Relaxed structures from a DFT study of CH3CCC(CH3)O adsorbed on Al/Ni-terminated NiAl(110)

They can include metastable forms and reference structures, such as a clean host or a free molecule. Learned potentials proposed many of the starting structures, and made any amorphous part.

A slab (Al32C5H6Ni32O), relaxed in rev-vdW-DF2 with the first 32 atoms held:
76
Lattice="9.9787 0 0 -3.3262 9.408 0 0 0 25" pbc="T T F"
Ni 0 0 6
Al 2.495 0 6
Ni 4.989 0 6
Al 7.484 0 6
Al -0.832 2.352 6
Ni 1.663 2.352 6
Al 4.158 2.352 6
Ni 6.652 2.352 6
Ni -1.663 4.704 6
Al 0.832 4.704 6
Ni 3.326 4.704 6
Al 5.821 4.704 6
Al -2.495 7.056 6
Ni 0 7.056 6
Al 2.495 7.056 6
Ni 4.989 7.056 6
Al 0.832 1.176 8.037
Ni 3.326 1.176 8.037
Al 5.821 1.176 8.037
Ni 8.316 1.176 8.037
Ni 0 3.528 8.037
Al 2.495 3.528 8.037
Ni 4.989 3.528 8.037
Al 7.484 3.528 8.037
Al -0.832 5.88 8.037
Ni 1.663 5.88 8.037
Al 4.158 5.88 8.037
Ni 6.653 5.88 8.037
Ni -1.663 8.232 8.037
Al 0.832 8.232 8.037
Ni 3.326 8.232 8.037
Al 5.821 8.232 8.037
Ni 4.993 0.007 10.017
Al 7.496 0.001 10.029
Al 4.154 2.347 10.038
Ni 6.656 2.331 10.016
Al -0.825 2.352 10.04
Ni 1.665 2.352 10.028
Al 0.833 4.687 10.033
Al 2.506 7.048 10.039
Ni 0.013 7.055 10.019
Ni 3.333 4.707 10.066
Al 5.816 4.691 10.076
Ni 8.297 4.726 10.065
Ni 4.996 7.026 10.11
Al -2.483 7.073 10.068
Ni -3.3 9.387 10.076
Al -0.82 9.405 10.063
Ni 1.661 5.856 11.936
Ni 3.31 8.252 11.909
Ni 3.359 1.186 11.977
Ni 8.333 1.193 11.963
Ni 0.009 3.513 11.971
Ni 4.963 3.463 11.967
Ni 6.725 5.797 12.027
Al 7.483 3.479 12.142
Al -0.769 5.866 12.1
Ni -1.537 8.234 12.107
Al 0.885 8.233 12.144
Al 5.761 8.301 12.124
Al 0.862 1.173 12.161
Al 5.84 1.163 12.167
Al 2.49 3.509 12.174
Al 4.133 5.832 12.349
C -2.131 6.937 13.541
C 6.436 6.973 13.57
O 4.316 6.23 14.187
C 5.418 6.821 14.537
H -0.38 6.077 14.604
C -1.402 6.448 14.791
H -1.969 5.655 15.308
H -1.29 7.307 15.475
C 5.449 7.461 15.887
H 4.594 8.149 15.983
H 6.383 8.01 16.059
H 5.33 6.686 16.661

A slab (Al32C5H6Ni32O), relaxed in rev-vdW-DF2 with the first 32 atoms held:
76
Lattice="9.9787 0 0 -3.3262 9.408 0 0 0 25" pbc="T T F"
Ni 0 0 6
Al 2.495 0 6
Ni 4.989 0 6
Al 7.484 0 6
Al -0.832 2.352 6
Ni 1.663 2.352 6
Al 4.158 2.352 6
Ni 6.652 2.352 6
Ni -1.663 4.704 6
Al 0.832 4.704 6
Ni 3.326 4.704 6
Al 5.821 4.704 6
Al -2.495 7.056 6
Ni 0 7.056 6
Al 2.495 7.056 6
Ni 4.989 7.056 6
Al 0.832 1.176 8.037
Ni 3.326 1.176 8.037
Al 5.821 1.176 8.037
Ni 8.316 1.176 8.037
Ni 0 3.528 8.037
Al 2.495 3.528 8.037
Ni 4.989 3.528 8.037
Al 7.484 3.528 8.037
Al -0.832 5.88 8.037
Ni 1.663 5.88 8.037
Al 4.158 5.88 8.037
Ni 6.653 5.88 8.037
Ni -1.663 8.232 8.037
Al 0.832 8.232 8.037
Ni 3.326 8.232 8.037
Al 5.821 8.232 8.037
Ni -0.004 0.021 10.016
Al 2.498 0.005 10.038
Ni 4.987 0 10.028
Al 7.478 0 10.04
Ni 1.659 2.345 10.017
Al 9.135 2.351 10.029
Al 0.82 4.712 10.039
Ni 3.313 4.705 10.019
Al 2.493 7.073 10.033
Al 4.146 2.354 10.064
Ni 6.627 2.373 10.076
Ni -1.669 4.734 10.11
Al 5.81 4.687 10.068
Ni 5.008 7.035 10.066
Al -2.49 7.069 10.076
Ni -0.006 7.053 10.066
Ni 0.017 3.508 11.909
Ni 1.666 5.903 11.936
Ni 3.294 1.166 11.978
Ni 8.299 1.159 11.963
Ni 6.58 5.964 12.026
Ni 3.317 8.246 11.971
Ni -1.637 8.297 11.967
Al 2.442 3.526 12.144
Ni 4.864 3.525 12.107
Al 7.544 3.46 12.124
Al 4.096 5.894 12.1
Al 5.822 8.281 12.142
Al 0.813 1.189 12.167
Al 5.79 1.179 12.161
Al 0.837 8.251 12.174
Al -0.807 5.928 12.349
C 5.458 4.825 13.54
C 6.869 4.787 13.57
O -0.99 5.53 14.187
C 7.887 4.938 14.537
H 3.708 5.691 14.603
C 4.729 5.316 14.79
H 5.298 6.106 15.309
H 4.613 4.456 15.473
C 7.86 4.291 15.884
H 8.689 3.569 15.955
H 6.911 3.776 16.073
H 8.028 5.054 16.66

A slab (Al32C5H6Ni32O), relaxed in rev-vdW-DF2 with the first 32 atoms held:
76
Lattice="9.9787 0 0 -3.3262 9.408 0 0 0 25" pbc="T T F"
Ni 0 0 6
Al 2.495 0 6
Ni 4.989 0 6
Al 7.484 0 6
Al -0.832 2.352 6
Ni 1.663 2.352 6
Al 4.158 2.352 6
Ni 6.652 2.352 6
Ni -1.663 4.704 6
Al 0.832 4.704 6
Ni 3.326 4.704 6
Al 5.821 4.704 6
Al -2.495 7.056 6
Ni 0 7.056 6
Al 2.495 7.056 6
Ni 4.989 7.056 6
Al 0.832 1.176 8.037
Ni 3.326 1.176 8.037
Al 5.821 1.176 8.037
Ni 8.316 1.176 8.037
Ni 0 3.528 8.037
Al 2.495 3.528 8.037
Ni 4.989 3.528 8.037
Al 7.484 3.528 8.037
Al -0.832 5.88 8.037
Ni 1.663 5.88 8.037
Al 4.158 5.88 8.037
Ni 6.653 5.88 8.037
Ni -1.663 8.232 8.037
Al 0.832 8.232 8.037
Ni 3.326 8.232 8.037
Al 5.821 8.232 8.037
Al 7.47 0.02 10.03
Ni 1.654 2.322 10.04
Al 4.152 2.356 10.047
Ni 6.627 2.365 10.005
Al 9.13 2.359 10.015
Ni 3.326 4.695 10.019
Al 2.496 7.051 10.025
Al -0.824 9.405 10.046
Ni 1.676 9.407 10.017
Ni 6.636 9.403 10.031
Al 0.838 4.685 10.063
Al 5.826 4.724 10.082
Ni -1.648 4.758 10.138
Ni -0.02 7.041 10.101
Al -2.491 7.074 10.097
Ni 5.007 7.077 10.055
Ni 8.267 1.242 11.93
Ni 3.312 8.235 11.943
Ni 3.347 1.192 11.967
Ni -0.002 3.421 11.95
Ni 4.956 3.514 11.986
Ni 1.729 5.864 11.953
Al 7.441 3.527 12.11
Al 4.118 5.862 12.146
Ni 6.522 5.961 12.107
Ni -1.407 8.237 12.058
Al 5.684 8.34 12.147
Al 0.79 1.076 12.166
Al 5.814 1.188 12.164
Al 2.476 3.5 12.179
Al 0.941 8.232 12.164
Al -0.648 5.793 12.323
C 7.25 7.386 13.284
C -2.683 8.784 13.532
O -1.358 5.618 14.029
C 7.431 6.219 14.097
C -2.429 9.279 14.943
H 1.218 0.924 14.963
H 5.603 6.397 15.23
H 6.402 4.799 15.341
C 6.572 5.883 15.277
H -1.648 8.675 15.434
H 6.626 9.206 15.54
H 7.103 6.193 16.195

A slab (Al32C5H6Ni32O), relaxed in rev-vdW-DF2 with the first 32 atoms held:
76
Lattice="9.9787 0 0 -3.3262 9.408 0 0 0 25" pbc="T T F"
Ni 0 0 6
Al 2.495 0 6
Ni 4.989 0 6
Al 7.484 0 6
Al -0.832 2.352 6
Ni 1.663 2.352 6
Al 4.158 2.352 6
Ni 6.652 2.352 6
Ni -1.663 4.704 6
Al 0.832 4.704 6
Ni 3.326 4.704 6
Al 5.821 4.704 6
Al -2.495 7.056 6
Ni 0 7.056 6
Al 2.495 7.056 6
Ni 4.989 7.056 6
Al 0.832 1.176 8.037
Ni 3.326 1.176 8.037
Al 5.821 1.176 8.037
Ni 8.316 1.176 8.037
Ni 0 3.528 8.037
Al 2.495 3.528 8.037
Ni 4.989 3.528 8.037
Al 7.484 3.528 8.037
Al -0.832 5.88 8.037
Ni 1.663 5.88 8.037
Al 4.158 5.88 8.037
Ni 6.653 5.88 8.037
Ni -1.663 8.232 8.037
Al 0.832 8.232 8.037
Ni 3.326 8.232 8.037
Al 5.821 8.232 8.037
Al 2.502 -0.001 10.05
Ni 4.984 0.039 10.031
Al 7.484 0.003 10.001
Ni 1.652 2.345 10.006
Al 9.149 2.33 10.043
Al 0.815 4.701 10.034
Ni 0.015 7.062 10.024
Al 2.481 7.095 10.044
Ni 4.971 7.054 10.024
Ni -3.302 9.372 10.016
Al 4.153 2.369 10.066
Ni 6.654 2.36 10.112
Ni 3.322 4.744 10.06
Al 5.81 4.71 10.108
Ni 8.274 4.69 10.1
Al 7.487 7.035 10.068
Ni 8.386 1.027 11.908
Ni 1.637 5.898 11.946
Ni 3.31 8.371 11.937
Ni 3.316 1.17 11.981
Ni 0.005 3.486 11.96
Ni 4.677 3.629 12.047
Ni -1.631 8.234 11.978
Ni 6.905 5.842 12.126
Al 0.841 1.139 12.17
Al 7.612 3.431 12.218
Al 2.367 3.516 12.152
Al -0.724 5.882 12.173
Al 4.012 6.032 12.17
Al 5.822 8.104 12.155
Al 0.848 8.268 12.174
Al 5.835 1.266 12.27
C 5.712 4.849 13.307
O 6.545 2.622 13.59
C 5.507 6.226 13.578
C 5.518 3.571 13.879
C 5.717 6.79 14.967
H 5.751 7.891 14.972
H 4.341 2.275 15.128
C 4.761 3.291 15.142
H 3.938 4.007 15.268
H 6.655 6.416 15.411
H 4.881 6.49 15.621
H 5.441 3.373 16.009

A slab (Al32C5H6Ni32O), relaxed in rev-vdW-DF2 with the first 32 atoms held:
76
Lattice="9.9787 0 0 -3.3262 9.408 0 0 0 25" pbc="T T F"
Ni 0 0 6
Al 2.495 0 6
Ni 4.989 0 6
Al 7.484 0 6
Al -0.832 2.352 6
Ni 1.663 2.352 6
Al 4.158 2.352 6
Ni 6.652 2.352 6
Ni -1.663 4.704 6
Al 0.832 4.704 6
Ni 3.326 4.704 6
Al 5.821 4.704 6
Al -2.495 7.056 6
Ni 0 7.056 6
Al 2.495 7.056 6
Ni 4.989 7.056 6
Al 0.832 1.176 8.037
Ni 3.326 1.176 8.037
Al 5.821 1.176 8.037
Ni 8.316 1.176 8.037
Ni 0 3.528 8.037
Al 2.495 3.528 8.037
Ni 4.989 3.528 8.037
Al 7.484 3.528 8.037
Al -0.832 5.88 8.037
Ni 1.663 5.88 8.037
Al 4.158 5.88 8.037
Ni 6.653 5.88 8.037
Ni -1.663 8.232 8.037
Al 0.832 8.232 8.037
Ni 3.326 8.232 8.037
Al 5.821 8.232 8.037
Al 7.49 0.006 10.044
Al -0.83 2.348 10.041
Ni 1.692 2.343 10.048
Ni 6.662 2.363 10.024
Al 0.831 4.696 10.044
Ni 3.333 4.71 10.027
Al 5.818 4.701 10.031
Al 2.493 7.06 10.038
Ni 4.972 7.055 10.025
Al 2.507 0.003 10.064
Ni 4.968 0.002 10.062
Al 4.163 2.359 10.068
Ni -1.658 4.716 10.07
Ni -0.012 7.038 10.079
Al 7.477 7.04 10.061
Ni -3.299 9.388 10.062
Ni 1.66 5.875 11.937
Ni 8.306 1.185 11.981
Ni -0.014 3.534 11.957
Ni 5.005 3.572 11.973
Ni 6.605 5.84 11.951
Ni 3.321 8.249 11.959
Ni -1.74 8.26 11.978
Al 0.784 1.227 12.132
Ni 3.268 1.237 12.098
Al 5.826 1.201 12.111
Al 0.859 8.211 12.14
Al 7.472 3.521 12.175
Al 2.484 3.565 12.159
Al 4.14 5.896 12.171
Al 5.791 8.223 12.157
Al -0.849 5.842 12.351
C -0.659 8.427 13.646
C 3.24 0.292 13.762
O -0.96 6.171 14.221
C -0.91 7.397 14.611
H 4.518 1.668 14.85
C 3.818 0.842 15.039
H 4.327 0.067 15.637
H 2.998 1.253 15.657
C -1.189 7.652 16.058
H -1.564 8.668 16.227
H -1.912 6.913 16.43
H -0.258 7.529 16.638
